Relaxed structures: Fm-3m SrCl2(111) on P63mc CdSe(0001)A

3 cells of SrCl2(111) on 4 of CdSe(0001)A, with [11-2] along [11-20]; the film is strained by +1.5% and +1.5% in the plane and −1.6% along its normal. The learned potential PET-MAD placed the film on the substrate, for up to three pairs of terminations. DFT then relaxed up to 6 Å on each side of the interface, with the rest of the substrate held and the rest of the film rigid, and the same atoms of each slab alone.

The interface (28 Cd, 30 Cl, 28 Se and 15 Sr atoms), relaxed in r2SCAN+rVV10:
101
Lattice="8.6569 0 0 -4.3285 7.4971 0 0 0 56" pbc="T T F"
Cd 6.493 3.735 6.683
Se 2.168 1.248 7.477
Se 6.497 1.343 7.712
Se -0.092 4.949 7.698
Se 4.42 4.94 7.717
Cd 2.167 6.235 8.377
Cd 0.19 2.4 8.68
Cd 4.155 2.378 8.682
Cd -2.165 6.456 8.681
Se 2.164 6.247 11.096
Se 0.008 2.495 11.3
Se 4.32 2.494 11.302
Se -2.165 6.257 11.302
Cd 2.164 1.25 12.106
Cd 6.493 1.25 12.106
Cd 0 4.998 12.106
Cd 4.329 4.998 12.106
Se 2.164 1.25 14.759
Se 6.493 1.25 14.759
Se 0 4.998 14.759
Se 4.329 4.998 14.759
Cd 0 2.499 15.631
Cd 4.329 2.499 15.631
Cd -2.164 6.248 15.631
Cd 2.164 6.248 15.631
Se 0 2.499 18.283
Se 4.329 2.499 18.283
Se -2.164 6.248 18.283
Se 2.164 6.248 18.283
Cd 2.164 1.25 19.155
Cd 6.493 1.25 19.155
Cd 0 4.998 19.155
Cd 4.329 4.998 19.155
Se 2.164 1.25 21.808
Se 6.493 1.25 21.808
Se 0 4.998 21.808
Se 4.329 4.998 21.808
Cd 0 2.499 22.679
Cd 4.329 2.499 22.679
Cd -2.164 6.248 22.679
Cd 2.164 6.248 22.679
Se 4.455 2.311 25.322
Se 0.091 2.681 25.324
Se -2.375 6.215 25.323
Se 2.169 6.237 25.295
Cd 2.164 1.237 26.141
Cd 6.76 1.198 26.216
Cd 4.159 4.775 26.219
Cd -0.094 5.241 26.214
Se 7.037 1.042 28.844
Se 2.173 1.222 28.797
Se 3.902 4.614 28.848
Se -0.093 5.532 28.846
Cd 4.701 2.118 28.964
Cd 0.142 2.975 28.963
Cd -2.65 6.083 28.966
Cl 4.943 1.276 31.663
Cl 0.742 3.59 31.665
Cl -3.489 6.289 31.662
Sr 7.918 1.192 32.523
Sr 3.609 3.756 32.524
Sr -0.673 6.206 32.524
Cl 2.175 6.217 33.429
Cl 2.176 1.218 33.546
Cl 6.504 3.716 33.465
Cl 7.922 1.204 35.478
Cl 3.623 3.742 35.478
Cl -0.687 6.196 35.478
Sr 2.177 1.215 36.446
Sr 6.505 3.714 36.446
Sr 2.177 6.213 36.446
Cl 5.061 1.215 37.414
Cl 0.733 3.714 37.414
Cl 5.061 6.213 37.414
Cl 2.177 1.215 39.431
Cl 6.505 3.714 39.431
Cl 2.177 6.213 39.431
Sr 5.062 1.215 40.4
Sr 0.734 3.714 40.4
Sr 5.062 6.213 40.4
Cl 7.947 1.215 41.368
Cl 3.619 3.714 41.368
Cl -0.71 6.213 41.368
Cl 5.062 1.215 43.385
Cl 0.734 3.714 43.385
Cl 5.062 6.213 43.385
Sr 7.948 1.215 44.354
Sr 3.62 3.714 44.354
Sr -0.709 6.213 44.354
Cl 2.175 1.214 45.313
Cl 6.504 3.714 45.313
Cl 2.175 6.213 45.313
Cl 7.943 1.213 47.321
Cl 3.614 3.712 47.321
Cl -0.714 6.211 47.321
Sr 2.17 1.209 48.276
Sr 6.499 3.708 48.276
Sr 2.17 6.207 48.276
Cl 5.06 1.214 49.334
Cl 0.732 3.713 49.334
Cl 5.06 6.212 49.334

The strained slab of Fm-3m SrCl2(111) alone (30 Cl and 15 Sr atoms), relaxed in r2SCAN+rVV10:
45
Lattice="8.6569 0 0 -4.3285 7.4971 0 0 0 32" pbc="T T F"
Cl 6.719 1.093 7.067
Cl 2.39 3.592 7.067
Cl -1.938 6.091 7.067
Sr 0.946 1.092 8.123
Sr 5.275 3.591 8.123
Sr 0.946 6.09 8.123
Cl 3.831 1.091 9.078
Cl -0.498 3.59 9.078
Cl 3.831 6.089 9.078
Cl 0.948 1.091 11.086
Cl 5.277 3.59 11.086
Cl 0.948 6.089 11.086
Sr 3.834 1.091 12.044
Sr -0.494 3.59 12.044
Sr 3.834 6.089 12.044
Cl 6.719 1.091 13.013
Cl 2.39 3.59 13.013
Cl -1.938 6.089 13.013
Cl 3.834 1.091 15.03
Cl -0.495 3.59 15.03
Cl 3.834 6.089 15.03
Sr 6.72 1.091 15.998
Sr 2.391 3.59 15.998
Sr -1.937 6.089 15.998
Cl 0.947 1.091 16.967
Cl 5.276 3.59 16.967
Cl 0.947 6.089 16.967
Cl 6.72 1.091 18.984
Cl 2.391 3.59 18.984
Cl -1.938 6.089 18.984
Sr 0.948 1.091 19.953
Sr 5.277 3.59 19.953
Sr 0.948 6.089 19.953
Cl 3.832 1.09 20.912
Cl -0.496 3.589 20.912
Cl 3.832 6.088 20.912
Cl 0.943 1.089 22.92
Cl 5.271 3.588 22.92
Cl 0.943 6.087 22.92
Sr 3.827 1.085 23.875
Sr -0.501 3.584 23.875
Sr 3.827 6.083 23.875
Cl 6.718 1.09 24.933
Cl 2.389 3.589 24.933
Cl -1.939 6.088 24.933

The interface (28 Cd, 30 Cl, 28 Se and 15 Sr atoms), relaxed in r2SCAN+rVV10:
101
Lattice="8.6569 0 0 -4.3285 7.4971 0 0 0 57.6" pbc="T T F"
Se 2.164 1.189 7.201
Se -0.056 5.033 7.204
Se 4.388 5.036 7.205
Cd 0.44 2.755 8.285
Cd 3.894 2.754 8.279
Cd 2.164 5.75 8.278
Cd -2.161 6.254 8.29
Se -0.002 2.505 10.878
Se 4.327 2.504 10.875
Se -2.165 6.254 10.948
Se 2.164 6.253 10.873
Cd 2.163 1.253 11.768
Cd 6.491 1.254 11.761
Cd -0.002 5.006 11.767
Cd 4.331 5.004 11.767
Se 2.164 1.25 14.417
Se 6.493 1.25 14.417
Se 0 4.998 14.417
Se 4.329 4.998 14.417
Cd 0 2.499 15.288
Cd 4.329 2.499 15.288
Cd -2.164 6.248 15.288
Cd 2.164 6.248 15.288
Se 0 2.499 17.941
Se 4.329 2.499 17.941
Se -2.164 6.248 17.941
Se 2.164 6.248 17.941
Cd 2.164 1.25 18.813
Cd 6.493 1.25 18.813
Cd 0 4.998 18.813
Cd 4.329 4.998 18.813
Se 2.164 1.25 21.465
Se 6.493 1.25 21.465
Se 0 4.998 21.465
Se 4.329 4.998 21.465
Cd 0 2.499 22.337
Cd 4.329 2.499 22.337
Cd -2.164 6.248 22.337
Cd 2.164 6.248 22.337
Se 0 2.499 24.989
Se 4.329 2.499 24.989
Se -2.164 6.248 24.989
Se 2.164 6.248 24.989
Cd 6.492 1.246 25.748
Cd -0.015 5.005 25.824
Cd 4.348 5.009 25.881
Cd 2.134 1.23 26.002
Se 6.529 1.38 28.333
Se 0.173 5.122 28.432
Se 4.467 4.979 28.572
Se 2.049 0.988 28.695
Cd 4.189 2.4 28.844
Cd 2.329 6.399 29.114
Cd 0.071 2.606 29.361
Cd -1.96 5.558 29.973
Se -1.292 3.398 31.441
Cl 2.619 7.023 31.574
Cl -2.093 6.75 32.354
Cl 2.357 3.303 32.693
Sr 0.257 1.244 33.309
Sr 0.817 5.776 33.502
Sr 5.116 3.788 33.608
Cl 4.866 1.047 34.365
Cl 3.689 6.159 34.571
Cl -0.773 3.635 34.703
Cl 1.07 1.13 36.274
Cl 5.148 3.645 36.599
Cl 0.886 6.013 36.564
Sr 3.815 1.094 37.519
Sr -0.513 3.593 37.519
Sr 3.815 6.092 37.519
Cl 6.7 1.093 38.487
Cl 2.372 3.592 38.487
Cl -1.957 6.091 38.487
Cl 3.815 1.093 40.504
Cl -0.513 3.592 40.504
Cl 3.815 6.091 40.504
Sr 6.701 1.094 41.473
Sr 2.373 3.593 41.473
Sr -1.956 6.092 41.473
Cl 0.929 1.093 42.441
Cl 5.257 3.592 42.441
Cl 0.929 6.091 42.441
Cl 6.701 1.093 44.458
Cl 2.373 3.592 44.458
Cl -1.956 6.091 44.458
Sr 0.93 1.094 45.427
Sr 5.258 3.593 45.427
Sr 0.93 6.092 45.427
Cl 3.814 1.093 46.386
Cl -0.515 3.592 46.386
Cl 3.814 6.091 46.386
Cl 0.925 1.091 48.394
Cl 5.253 3.59 48.394
Cl 0.925 6.089 48.394
Sr 3.809 1.087 49.349
Sr -0.52 3.587 49.349
Sr 3.809 6.085 49.349
Cl 6.699 1.092 50.407
Cl 2.37 3.591 50.407
Cl -1.958 6.09 50.407
